Relaxed structures from a DFT study of an adatom of H on free-standing monolayer 2H-MoS2

They can include metastable forms and reference structures, such as a clean host or a free molecule. Learned potentials proposed many of the starting structures, and made any amorphous part.

A slab (HMo36S72, charge -1, net moment 2 μB), relaxed in r2SCAN+rVV10:
109
Lattice="19.0338 0 0 -9.5169 16.4837 0 0 0 19" pbc="T T F"
S -0.002 1.821 7.425
S 3.17 1.825 7.408
S 6.345 1.827 7.4
S 9.518 1.827 7.4
S 12.693 1.825 7.408
S 15.865 1.821 7.425
S -1.586 4.572 7.402
S 1.586 4.574 7.398
S 4.757 4.572 7.393
S 7.931 4.571 7.39
S 11.106 4.572 7.393
S 14.277 4.574 7.399
S -3.169 7.324 7.393
S -0.001 7.324 7.393
S 3.169 7.321 7.387
S 6.344 7.319 7.381
S 9.519 7.319 7.382
S 12.694 7.321 7.387
S -4.755 10.074 7.391
S -1.585 10.073 7.394
S 1.585 10.074 7.391
S 4.748 10.066 7.38
S 7.931 10.065 7.375
S 11.115 10.066 7.38
S -6.344 12.825 7.401
S -3.171 12.823 7.4
S 0 12.823 7.4
S 3.173 12.826 7.401
S 6.323 12.806 7.363
S 9.54 12.806 7.363
S -7.942 15.578 7.427
S -4.764 15.569 7.409
S -1.585 15.566 7.403
S 1.594 15.569 7.409
S 4.771 15.578 7.428
S 7.931 15.573 7.461
Mo 3.174 5.495 8.946
Mo 6.346 5.492 8.941
Mo 9.517 5.492 8.941
Mo 12.689 5.495 8.946
Mo -4.758 8.241 8.943
Mo -1.585 8.242 8.946
Mo 1.587 8.241 8.943
Mo 4.758 8.237 8.936
Mo 7.931 8.236 8.931
Mo 11.105 8.237 8.936
Mo -6.343 10.985 8.943
Mo -3.172 10.988 8.948
Mo 0.001 10.988 8.948
Mo 3.172 10.985 8.943
Mo 6.339 10.978 8.927
Mo 9.524 10.978 8.927
Mo 7.931 13.673 8.886
Mo 0.005 0.014 9.008
Mo 3.172 0.001 8.969
Mo 6.346 -0.001 8.957
Mo 9.517 -0.001 8.957
Mo 12.691 0.001 8.969
Mo 15.858 0.014 9.008
Mo 4.76 2.746 8.954
Mo 7.931 2.745 8.95
Mo 11.103 2.746 8.954
Mo -1.585 2.756 8.969
Mo 1.593 2.753 8.962
Mo 14.27 2.752 8.962
Mo -3.171 5.497 8.951
Mo 0 5.497 8.951
Mo -4.757 13.733 8.956
Mo -1.585 13.735 8.955
Mo 1.586 13.733 8.956
Mo 4.763 13.734 8.958
Mo 11.1 13.734 8.958
S 3.18 1.837 10.517
S 6.348 1.833 10.507
S 9.514 1.833 10.507
S 12.683 1.837 10.517
S 0.013 1.864 10.527
S 15.85 1.864 10.528
S -1.585 4.592 10.512
S 1.593 4.592 10.506
S 4.762 4.584 10.5
S 7.931 4.58 10.497
S 11.101 4.584 10.5
S 14.27 4.592 10.506
S -3.172 7.331 10.5
S 0.001 7.331 10.5
S 3.176 7.327 10.495
S 6.348 7.327 10.489
S 9.515 7.327 10.489
S 12.687 7.327 10.495
S -4.76 10.071 10.498
S -1.586 10.071 10.501
S 1.59 10.071 10.498
S 4.761 10.067 10.491
S 7.931 10.067 10.478
S 11.102 10.067 10.491
S -6.346 12.81 10.505
S -3.17 12.816 10.507
S -0.001 12.816 10.508
S 3.175 12.81 10.505
S 6.358 12.806 10.485
S 9.505 12.806 10.485
S -7.914 15.554 10.53
S -4.753 15.564 10.513
S -1.586 15.564 10.51
S 1.583 15.564 10.514
S 4.743 15.554 10.53
S 7.932 15.677 10.681
H 17.449 0.204 11.637

A slab (HMo36S72, charge -2, net moment 1 μB), relaxed in r2SCAN+rVV10:
109
Lattice="19.0338 0 0 -9.5169 16.4837 0 0 0 19" pbc="T T F"
S 15.863 1.864 7.34
S 4.733 15.553 7.34
S -0.001 1.8 7.44
S 3.163 1.827 7.42
S 6.336 1.833 7.404
S 9.509 1.833 7.386
S 12.685 1.836 7.368
S -1.577 4.576 7.398
S 1.582 4.566 7.419
S 4.752 4.578 7.412
S 7.927 4.583 7.4
S 11.1 4.588 7.385
S 14.276 4.592 7.377
S -3.167 7.332 7.395
S 0.004 7.324 7.408
S 3.175 7.327 7.413
S 6.343 7.335 7.412
S 9.514 7.335 7.404
S 12.691 7.333 7.396
S -4.759 10.077 7.404
S -1.581 10.073 7.402
S 1.592 10.074 7.408
S 4.769 10.086 7.419
S 7.932 10.088 7.42
S 11.103 10.083 7.41
S -6.349 12.825 7.419
S -3.174 12.822 7.404
S 0 12.816 7.395
S 3.181 12.818 7.399
S 6.373 12.84 7.44
S -4.764 15.566 7.41
S -1.589 15.566 7.396
S 1.576 15.564 7.377
S 7.963 15.551 7.437
S 9.507 12.84 7.451
S -7.951 15.57 7.451
Mo 15.834 0.018 8.828
Mo 9.521 0.001 8.94
Mo 7.931 2.748 8.948
Mo 17.426 2.741 8.947
Mo 11.102 2.75 8.93
Mo 14.279 2.753 8.915
Mo -3.172 5.495 8.942
Mo 9.519 5.497 8.948
Mo 12.692 5.494 8.94
Mo 1.587 13.74 8.943
Mo 4.755 13.761 8.947
Mo 3.171 16.481 8.915
Mo 3.183 -0.001 8.974
Mo 1.584 2.74 8.98
Mo 4.756 2.746 8.964
Mo -0.002 5.494 8.962
Mo 3.169 5.495 8.966
Mo 6.344 5.497 8.959
Mo -4.754 8.241 8.951
Mo -1.584 8.242 8.955
Mo 1.586 8.244 8.963
Mo 4.759 8.248 8.966
Mo 7.932 8.248 8.964
Mo 11.108 8.244 8.956
Mo -6.34 10.988 8.966
Mo -3.167 10.988 8.956
Mo 0.003 10.99 8.955
Mo 3.174 10.994 8.962
Mo 6.351 10.998 8.98
Mo 9.525 10.985 8.975
Mo -7.919 13.731 8.994
Mo -4.753 13.736 8.966
Mo -1.582 13.736 8.951
Mo 7.955 13.768 9.044
Mo 9.503 16.45 9.044
Mo -3.17 16.482 8.956
S 3.178 1.831 10.528
S 6.352 1.832 10.508
S 9.525 1.832 10.492
S 12.697 1.829 10.467
S 15.85 1.787 10.468
S -0.021 1.851 10.536
S -1.599 4.57 10.502
S 1.58 4.582 10.521
S 4.759 4.579 10.515
S 7.937 4.577 10.504
S 11.108 4.574 10.492
S 14.277 4.567 10.489
S -3.172 7.321 10.503
S -0.004 7.326 10.515
S 3.172 7.329 10.518
S 6.346 7.328 10.515
S 9.522 7.322 10.508
S 12.696 7.318 10.502
S -4.75 10.066 10.51
S -1.581 10.073 10.509
S 1.585 10.08 10.515
S 4.755 10.079 10.521
S 7.936 10.072 10.528
S 11.115 10.064 10.521
S -6.322 12.81 10.531
S -3.161 12.82 10.51
S 0.006 12.826 10.503
S 3.175 12.84 10.502
S 6.319 12.832 10.536
S -4.742 15.565 10.521
S -1.573 15.57 10.502
S 1.599 15.576 10.489
S 4.794 15.603 10.468
S 9.543 12.797 10.553
S -7.896 15.56 10.552
S 8.086 15.48 10.79
H 9.059 14.92 11.66

A slab (HMo36S72, charge -2, net moment 1 μB), relaxed in r2SCAN+rVV10:
109
Lattice="19.0338 0 0 -9.5169 16.4837 0 0 0 19" pbc="T T F"
S 0 1.862 7.34
S -7.904 15.552 7.341
S 3.178 1.834 7.368
S 6.354 1.831 7.386
S 9.527 1.831 7.405
S 12.701 1.825 7.421
S 15.864 1.798 7.441
S -1.593 4.574 7.399
S 1.588 4.591 7.377
S 4.764 4.587 7.386
S 7.937 4.582 7.4
S 11.112 4.577 7.413
S 14.281 4.564 7.42
S -3.175 7.322 7.408
S -0.003 7.33 7.396
S 3.173 7.331 7.396
S 6.35 7.334 7.405
S 9.52 7.334 7.413
S 12.689 7.325 7.414
S -4.762 10.072 7.408
S -1.589 10.071 7.403
S 1.588 10.076 7.405
S 4.76 10.081 7.411
S 7.931 10.086 7.421
S 11.094 10.084 7.42
S -6.352 12.816 7.399
S -3.17 12.815 7.396
S 0.004 12.82 7.405
S 3.178 12.823 7.42
S 9.49 12.838 7.441
S 7.9 15.549 7.438
S -4.747 15.562 7.377
S -1.581 15.565 7.397
S 1.594 15.565 7.412
S 6.356 12.838 7.452
S 4.78 15.568 7.452
Mo 0.028 0.017 8.828
Mo 6.343 -0.001 8.94
Mo -1.562 2.739 8.947
Mo 4.761 2.748 8.93
Mo 7.932 2.746 8.949
Mo 1.585 2.752 8.915
Mo 0.002 5.493 8.943
Mo 3.171 5.492 8.94
Mo 6.345 5.495 8.949
Mo -4.758 13.738 8.943
Mo -7.926 13.76 8.948
Mo -6.341 16.479 8.915
Mo 11.107 2.744 8.966
Mo 14.279 2.738 8.981
Mo -3.168 5.492 8.962
Mo 9.519 5.495 8.96
Mo 12.695 5.493 8.967
Mo -4.757 8.242 8.964
Mo -1.586 8.24 8.956
Mo 1.584 8.239 8.951
Mo 4.755 8.242 8.957
Mo 7.931 8.246 8.965
Mo 11.105 8.247 8.967
Mo -6.344 10.993 8.963
Mo -3.173 10.989 8.956
Mo -0.003 10.987 8.957
Mo 3.169 10.987 8.966
Mo 6.338 10.982 8.976
Mo 9.512 10.996 8.981
Mo -1.589 13.735 8.952
Mo 1.583 13.734 8.967
Mo 4.748 13.729 8.995
Mo 7.909 13.767 9.045
Mo 6.36 16.448 9.045
Mo -0.001 16.48 8.957
Mo 3.164 16.48 8.976
S 0.013 1.786 10.468
S 3.166 1.827 10.467
S 6.338 1.83 10.493
S 9.511 1.831 10.509
S 12.685 1.829 10.529
S 15.885 1.849 10.536
S -1.571 4.569 10.502
S 1.586 4.565 10.489
S 4.755 4.573 10.493
S 7.926 4.575 10.504
S 11.104 4.578 10.516
S 14.283 4.58 10.522
S -3.166 7.325 10.515
S 0.001 7.319 10.503
S 3.167 7.315 10.502
S 6.342 7.32 10.509
S 9.517 7.327 10.516
S 12.691 7.327 10.519
S -4.756 10.079 10.515
S -1.589 10.071 10.509
S 1.58 10.065 10.51
S 4.747 10.062 10.522
S 7.927 10.07 10.529
S 11.109 10.078 10.522
S -6.345 12.838 10.502
S -3.177 12.824 10.504
S -0.01 12.818 10.511
S 3.152 12.808 10.532
S 9.544 12.831 10.537
S -7.964 15.602 10.468
S -4.77 15.574 10.489
S -1.598 15.568 10.502
S 1.571 15.563 10.522
S 6.321 12.796 10.553
S 4.726 15.559 10.553
S 7.777 15.478 10.791
H 6.805 14.915 11.66

A slab (HMo36S72, charge +1), relaxed in HSE06:
109
Lattice="18.902 0 0 -9.451 16.3696 0 0 0 19" pbc="T T F"
S 0.02 1.819 7.33
S 3.164 1.815 7.327
S 6.312 1.815 7.318
S 9.461 1.815 7.318
S 12.609 1.814 7.327
S 15.753 1.818 7.331
S -1.564 4.537 7.326
S 1.589 4.543 7.322
S 4.738 4.541 7.318
S 7.886 4.541 7.317
S 11.035 4.541 7.318
S 14.184 4.543 7.321
S -3.14 7.268 7.317
S 0.011 7.268 7.317
S 3.162 7.269 7.317
S 6.312 7.267 7.318
S 9.46 7.267 7.318
S 12.611 7.268 7.317
S -4.717 9.998 7.317
S -1.565 9.998 7.316
S 1.587 9.998 7.317
S 4.736 9.993 7.322
S 7.886 9.994 7.327
S 11.036 9.993 7.321
S -6.294 12.728 7.325
S -3.141 12.727 7.317
S 0.012 12.727 7.317
S 3.164 12.728 7.326
S 6.311 12.715 7.33
S 9.461 12.715 7.33
S -7.856 15.46 7.33
S -4.711 15.456 7.321
S -1.564 15.456 7.317
S 1.583 15.456 7.321
S 4.727 15.459 7.331
S 7.887 15.454 7.385
Mo 0.056 0.02 8.892
Mo 15.718 0.02 8.892
Mo -1.564 2.721 8.879
Mo 1.592 2.732 8.878
Mo 4.741 2.725 8.869
Mo 7.886 2.723 8.866
Mo 11.032 2.725 8.87
Mo 14.182 2.732 8.878
Mo 6.312 5.45 8.866
Mo 9.461 5.45 8.866
Mo -3.142 5.452 8.869
Mo 0.013 5.452 8.869
Mo 3.164 5.452 8.867
Mo 12.609 5.452 8.867
Mo -4.715 8.178 8.865
Mo -1.565 8.178 8.865
Mo 1.586 8.178 8.866
Mo 4.736 8.175 8.867
Mo 7.886 8.173 8.869
Mo 11.036 8.175 8.867
Mo -6.29 10.904 8.868
Mo -3.14 10.907 8.864
Mo 0.011 10.907 8.865
Mo 3.161 10.904 8.869
Mo 6.306 10.897 8.878
Mo 9.467 10.897 8.877
Mo -7.867 13.636 8.878
Mo -4.713 13.637 8.868
Mo -1.565 13.636 8.865
Mo 1.583 13.637 8.869
Mo 4.737 13.636 8.879
Mo 7.886 13.583 8.892
Mo -6.279 16.364 8.877
Mo -3.137 16.366 8.867
Mo 0.008 16.366 8.867
Mo 3.15 16.363 8.878
S 7.887 15.454 10.333
S 0.025 1.841 10.434
S 3.174 1.82 10.422
S 6.316 1.815 10.416
S 9.457 1.815 10.416
S 12.6 1.82 10.423
S 15.748 1.84 10.434
S -1.565 4.548 10.419
S 4.74 4.544 10.416
S 7.886 4.541 10.415
S 11.033 4.544 10.416
S 1.592 4.554 10.42
S 14.181 4.553 10.42
S -3.14 7.272 10.414
S 0.01 7.272 10.415
S 3.161 7.269 10.415
S 6.311 7.264 10.416
S 9.462 7.265 10.416
S 12.612 7.269 10.415
S -4.713 9.996 10.414
S -1.565 9.998 10.412
S 1.583 9.996 10.415
S 4.728 9.986 10.42
S 7.887 9.983 10.422
S 11.044 9.986 10.42
S -6.284 12.722 10.418
S -3.138 12.724 10.414
S 0.008 12.724 10.414
S 3.155 12.722 10.419
S 6.294 12.699 10.434
S 9.479 12.699 10.434
S -7.834 15.452 10.434
S -4.701 15.453 10.42
S -1.565 15.454 10.415
S 1.572 15.453 10.42
S 4.705 15.452 10.434
H 7.879 15.458 11.684

A slab (HMo36S72, net moment 1 μB), relaxed in HSE06:
109
Lattice="18.902 0 0 -9.451 16.3696 0 0 0 19" pbc="T T F"
S 0.007 1.799 7.433
S 3.148 1.817 7.409
S 6.297 1.818 7.391
S 9.447 1.818 7.378
S 12.599 1.82 7.372
S 15.758 1.848 7.36
S -1.564 4.542 7.4
S 1.578 4.539 7.409
S 4.725 4.546 7.399
S 7.874 4.548 7.388
S 11.025 4.551 7.378
S 14.18 4.559 7.377
S -3.144 7.276 7.389
S 0.007 7.271 7.399
S 3.154 7.273 7.403
S 6.302 7.277 7.399
S 9.45 7.279 7.391
S 12.603 7.28 7.385
S -4.723 10.004 7.391
S -1.57 10.001 7.392
S 1.582 10 7.399
S 4.734 10.005 7.409
S 7.876 10.007 7.409
S 11.026 10.006 7.398
S -6.303 12.733 7.401
S -3.15 12.729 7.391
S 0.003 12.726 7.389
S 3.16 12.725 7.4
S 6.322 12.735 7.433
S 9.444 12.738 7.429
S 4.703 15.44 7.36
S -7.885 15.463 7.429
S -4.728 15.459 7.398
S -1.578 15.456 7.385
S 1.566 15.452 7.377
S 7.89 15.452 7.461
Mo 15.704 0.028 8.871
Mo 4.73 2.727 8.948
Mo 7.878 2.727 8.933
Mo 11.025 2.729 8.921
Mo 14.175 2.738 8.917
Mo -3.149 5.457 8.936
Mo 6.304 5.455 8.943
Mo 9.453 5.455 8.933
Mo 12.603 5.458 8.927
Mo -4.722 8.183 8.935
Mo -1.572 8.183 8.941
Mo 1.578 8.183 8.949
Mo 7.879 8.182 8.948
Mo 11.03 8.182 8.938
Mo -6.295 10.91 8.944
Mo -3.146 10.911 8.938
Mo 0.003 10.911 8.941
Mo -4.72 13.638 8.944
Mo -1.572 13.639 8.935
Mo 1.575 13.64 8.936
Mo -3.145 16.367 8.938
Mo -0.001 16.368 8.927
Mo 3.141 16.366 8.917
Mo 3.163 -0.001 8.958
Mo -1.571 2.727 8.954
Mo 1.581 2.726 8.965
Mo 0.003 5.457 8.951
Mo 3.154 5.455 8.951
Mo 4.729 8.182 8.951
Mo 3.152 10.91 8.951
Mo 6.305 10.909 8.965
Mo 9.458 10.903 8.958
Mo -7.864 13.635 8.965
Mo 4.729 13.638 8.954
Mo 7.89 13.63 9.01
Mo -9.434 16.363 9.01
S 0 1.841 10.521
S 3.165 1.82 10.506
S 6.311 1.816 10.487
S 9.457 1.818 10.474
S 12.601 1.819 10.461
S 15.736 1.812 10.468
S 4.733 4.546 10.495
S 7.883 4.543 10.483
S 11.03 4.542 10.474
S 14.173 4.545 10.476
S -1.581 4.551 10.493
S 1.579 4.553 10.503
S -3.15 7.273 10.485
S -0.001 7.277 10.495
S 3.153 7.274 10.498
S 6.305 7.269 10.495
S 9.458 7.267 10.487
S 12.606 7.269 10.481
S -4.718 9.998 10.487
S -1.573 10.002 10.488
S 1.573 10.003 10.495
S 4.722 9.997 10.503
S 7.882 9.99 10.506
S 11.04 9.989 10.494
S -6.282 12.721 10.5
S -3.142 12.728 10.487
S 0.002 12.733 10.485
S 3.144 12.734 10.493
S 6.281 12.721 10.521
S 9.479 12.699 10.518
S -7.834 15.452 10.518
S -4.706 15.455 10.494
S -1.568 15.459 10.481
S 1.575 15.464 10.476
S 4.724 15.477 10.468
S 7.988 15.395 10.689
H 8.853 14.896 11.64

A slab (HMo36S72, net moment 1 μB), relaxed in HSE06:
109
Lattice="18.902 0 0 -9.451 16.3696 0 0 0 19" pbc="T T F"
S 0.018 1.874 7.335
S -0.005 7.282 7.35
S 3.145 7.279 7.349
S -1.58 10.006 7.35
S 1.567 10.004 7.35
S 6.261 12.688 7.334
S 3.153 1.833 7.362
S 6.304 1.821 7.353
S 9.455 1.819 7.353
S 12.606 1.816 7.361
S 15.755 1.819 7.361
S 7.878 4.546 7.352
S 11.028 4.544 7.353
S 14.177 4.546 7.355
S -1.577 4.556 7.358
S 1.58 4.57 7.352
S 4.727 4.551 7.352
S -3.153 7.278 7.351
S 6.298 7.272 7.352
S 9.45 7.272 7.353
S 12.601 7.272 7.352
S -4.727 10.003 7.352
S 4.708 9.988 7.352
S 7.865 9.994 7.362
S 11.024 9.997 7.356
S -6.298 12.73 7.358
S -3.151 12.733 7.352
S -0.004 12.733 7.351
S 3.142 12.729 7.358
S 9.461 12.715 7.368
S 7.919 15.435 7.448
S -7.855 15.46 7.367
S -4.72 15.465 7.356
S -1.573 15.462 7.352
S 1.576 15.46 7.355
S 4.727 15.457 7.361
Mo 3.167 0.01 8.909
Mo 6.308 0.003 8.901
Mo 9.453 0.001 8.901
Mo 15.718 0.019 8.916
Mo 0.088 0.122 8.919
Mo -1.568 2.74 8.909
Mo 4.732 2.736 8.902
Mo 7.88 2.728 8.9
Mo 11.027 2.728 8.903
Mo 14.181 2.734 8.908
Mo 1.579 2.767 8.909
Mo -3.154 5.464 8.902
Mo 0.002 5.471 8.902
Mo 3.153 5.469 8.9
Mo 6.302 5.456 8.9
Mo 9.453 5.453 8.9
Mo 12.601 5.454 8.901
Mo -4.726 8.185 8.9
Mo -1.579 8.189 8.899
Mo 1.569 8.188 8.899
Mo 4.716 8.177 8.9
Mo 7.872 8.175 8.902
Mo 11.027 8.177 8.901
Mo -6.298 10.91 8.903
Mo -3.152 10.914 8.899
Mo -0.006 10.914 8.899
Mo 3.138 10.904 8.902
Mo 6.269 10.89 8.909
Mo 9.45 10.894 8.909
Mo 7.812 13.504 8.919
Mo -7.859 13.633 8.911
Mo -4.721 13.64 8.903
Mo -1.575 13.642 8.9
Mo 1.567 13.64 8.902
Mo 4.718 13.629 8.909
Mo 3.148 16.363 8.908
S 7.924 15.432 10.318
S 6.306 1.822 10.448
S 9.452 1.819 10.449
S 7.878 4.546 10.447
S 11.026 4.546 10.449
S -1.577 4.564 10.449
S 4.729 4.553 10.449
S -3.152 7.281 10.449
S -0.005 7.285 10.449
S 6.297 7.269 10.449
S 9.451 7.269 10.448
S 12.602 7.273 10.448
S -4.724 10.002 10.449
S -1.579 10.006 10.447
S 1.564 10.003 10.449
S -3.148 12.731 10.449
S -0.006 12.731 10.449
S 3.134 12.725 10.449
S -1.572 15.461 10.448
S 3.16 1.838 10.451
S 12.599 1.82 10.452
S 15.751 1.834 10.459
S 0.02 1.894 10.489
S 1.582 4.579 10.455
S 14.175 4.554 10.452
S 3.144 7.279 10.45
S 4.701 9.981 10.455
S 7.865 9.986 10.451
S 11.03 9.991 10.451
S -6.289 12.725 10.454
S 6.244 12.676 10.49
S 9.469 12.7 10.458
S -7.838 15.461 10.459
S -4.712 15.463 10.451
S 1.568 15.457 10.452
S 4.712 15.453 10.459
H 7.87 15.466 11.666

A slab (HMo36S72, charge -1), relaxed in HSE06:
109
Lattice="18.902 0 0 -9.451 16.3696 0 0 0 19" pbc="T T F"
S 15.754 1.865 7.344
S 4.687 15.435 7.344
S 3.137 1.815 7.429
S 6.289 1.819 7.41
S 9.439 1.82 7.391
S 12.591 1.825 7.372
S -1.569 4.548 7.405
S 1.569 4.534 7.428
S 4.717 4.547 7.419
S 7.867 4.552 7.406
S 11.019 4.557 7.391
S 14.174 4.566 7.382
S -3.148 7.282 7.401
S 0.002 7.275 7.414
S 3.149 7.276 7.421
S 6.296 7.283 7.419
S 9.445 7.285 7.41
S 12.599 7.285 7.401
S -4.727 10.008 7.409
S -1.575 10.004 7.407
S 1.577 10.002 7.414
S 4.734 10.015 7.428
S 7.873 10.017 7.429
S 11.023 10.012 7.417
S -6.307 12.735 7.424
S -3.155 12.731 7.409
S -0.005 12.727 7.401
S 3.152 12.726 7.405
S -4.734 15.459 7.417
S -1.584 15.458 7.401
S 1.558 15.453 7.382
S -0.001 1.786 7.452
S 6.328 12.749 7.452
S 9.44 12.75 7.46
S 7.91 15.44 7.453
S -7.897 15.461 7.46
Mo 15.712 0.023 8.813
Mo 9.447 -0.001 8.939
Mo 7.872 2.729 8.948
Mo 11.021 2.731 8.928
Mo 14.173 2.738 8.912
Mo 17.309 2.729 8.948
Mo -3.154 5.461 8.942
Mo 9.448 5.459 8.948
Mo 12.6 5.46 8.939
Mo 1.57 13.642 8.942
Mo 4.716 13.656 8.948
Mo 3.14 16.368 8.912
Mo 3.159 -0.002 8.977
Mo 1.571 2.721 8.984
Mo 4.721 2.728 8.966
Mo -0.006 5.459 8.963
Mo 3.145 5.457 8.968
Mo 6.297 5.459 8.961
Mo -4.725 8.186 8.95
Mo -1.577 8.187 8.955
Mo 1.572 8.187 8.965
Mo 4.723 8.189 8.968
Mo 7.874 8.189 8.966
Mo 11.028 8.185 8.956
Mo -6.296 10.911 8.965
Mo -3.149 10.912 8.956
Mo -0.002 10.914 8.955
Mo 3.145 10.918 8.963
Mo 6.305 10.92 8.984
Mo 9.457 10.906 8.978
Mo -7.861 13.633 8.995
Mo -4.722 13.638 8.965
Mo -1.576 13.64 8.951
Mo -3.15 16.368 8.956
Mo 7.9 13.661 9.051
Mo 9.446 16.339 9.05
S -0.025 1.843 10.533
S 3.155 1.819 10.525
S 6.306 1.818 10.503
S 9.457 1.819 10.485
S 12.605 1.817 10.458
S 15.735 1.772 10.453
S -1.593 4.544 10.497
S 4.725 4.548 10.511
S 7.879 4.545 10.499
S 11.029 4.542 10.485
S 14.174 4.537 10.481
S 1.567 4.551 10.517
S -3.154 7.272 10.497
S -0.007 7.278 10.51
S 3.146 7.278 10.514
S 6.299 7.275 10.512
S 9.454 7.271 10.503
S 12.605 7.268 10.496
S -4.719 9.997 10.504
S -1.576 10.004 10.503
S 1.569 10.009 10.51
S 4.718 10.009 10.517
S 7.878 9.999 10.525
S 11.038 9.991 10.515
S -6.279 12.719 10.525
S -3.141 12.729 10.504
S 0.001 12.737 10.497
S 3.144 12.749 10.497
S 6.268 12.741 10.533
S 9.48 12.703 10.547
S -7.836 15.45 10.547
S -4.709 15.456 10.515
S -1.567 15.461 10.496
S 1.583 15.467 10.481
S 4.758 15.498 10.453
S 8.043 15.364 10.801
H 9.005 14.809 11.656

A slab (HMo36S72, charge +1), relaxed in rev-vdW-DF2:
109
Lattice="19.0201 0 0 -9.5101 16.4719 0 0 0 19" pbc="T T F"
S 0.009 1.836 7.303
S 3.174 1.833 7.3
S 6.342 1.833 7.292
S 9.509 1.833 7.292
S 12.676 1.833 7.301
S 15.841 1.836 7.303
S -1.585 4.572 7.3
S 1.589 4.577 7.296
S 4.758 4.576 7.292
S 7.925 4.576 7.291
S 11.093 4.576 7.292
S 14.261 4.577 7.296
S -3.171 7.319 7.292
S 0.001 7.319 7.292
S 3.172 7.32 7.292
S 6.341 7.319 7.292
S 9.509 7.319 7.293
S 12.679 7.32 7.292
S -4.757 10.066 7.292
S -1.585 10.066 7.291
S 1.587 10.066 7.292
S 4.756 10.062 7.296
S 7.925 10.062 7.301
S 11.094 10.062 7.296
S -6.343 12.813 7.3
S -3.171 12.813 7.292
S 0.001 12.813 7.292
S 3.174 12.813 7.3
S 6.34 12.801 7.303
S 9.51 12.801 7.304
S -7.916 15.562 7.303
S -4.752 15.56 7.295
S -1.585 15.559 7.291
S 1.582 15.56 7.295
S 4.746 15.562 7.303
S 7.925 15.557 7.357
Mo 0.046 0.027 8.885
Mo 3.181 0.001 8.871
Mo 6.343 0.003 8.862
Mo 9.507 0.003 8.862
Mo 12.669 0.002 8.871
Mo 15.804 0.027 8.885
Mo -1.585 2.744 8.872
Mo 4.76 2.749 8.864
Mo 7.925 2.747 8.861
Mo 11.09 2.749 8.864
Mo 1.592 2.754 8.871
Mo 14.258 2.754 8.872
Mo 0.003 5.491 8.864
Mo 3.174 5.492 8.862
Mo 6.342 5.49 8.861
Mo 9.509 5.49 8.861
Mo 12.676 5.492 8.862
Mo 15.848 5.491 8.864
Mo -4.756 8.235 8.86
Mo -1.585 8.235 8.859
Mo 1.586 8.235 8.86
Mo 4.756 8.232 8.862
Mo 7.925 8.23 8.865
Mo 11.094 8.232 8.863
Mo -3.17 10.982 8.859
Mo 0.001 10.982 8.859
Mo 3.171 10.979 8.864
Mo 6.336 10.971 8.872
Mo 9.515 10.971 8.872
Mo 12.679 10.979 8.864
Mo -7.927 13.728 8.872
Mo -4.753 13.729 8.864
Mo -1.585 13.728 8.86
Mo 1.583 13.729 8.863
Mo 4.757 13.728 8.872
Mo 7.925 13.674 8.886
S 7.925 15.557 10.339
S 3.183 1.838 10.437
S 6.345 1.832 10.431
S 9.506 1.832 10.431
S 12.667 1.838 10.437
S 0.014 1.858 10.447
S 15.836 1.858 10.448
S -1.585 4.582 10.433
S 1.592 4.587 10.435
S 4.759 4.578 10.432
S 7.925 4.576 10.43
S 11.091 4.578 10.432
S 14.259 4.587 10.435
S -3.17 7.323 10.429
S 0 7.323 10.429
S 3.17 7.321 10.43
S 6.34 7.316 10.432
S 9.511 7.316 10.432
S 12.68 7.321 10.43
S -4.753 10.065 10.429
S -1.585 10.066 10.427
S 1.583 10.065 10.429
S 4.748 10.055 10.435
S 7.925 10.052 10.438
S 11.102 10.055 10.435
S -6.334 12.809 10.433
S -3.168 12.811 10.429
S -0.002 12.811 10.429
S 3.165 12.809 10.433
S 6.324 12.786 10.448
S 9.527 12.786 10.448
S -7.894 15.556 10.448
S -4.741 15.557 10.434
S -1.585 15.557 10.43
S 1.572 15.557 10.435
S 4.724 15.556 10.447
H 7.925 15.558 11.709
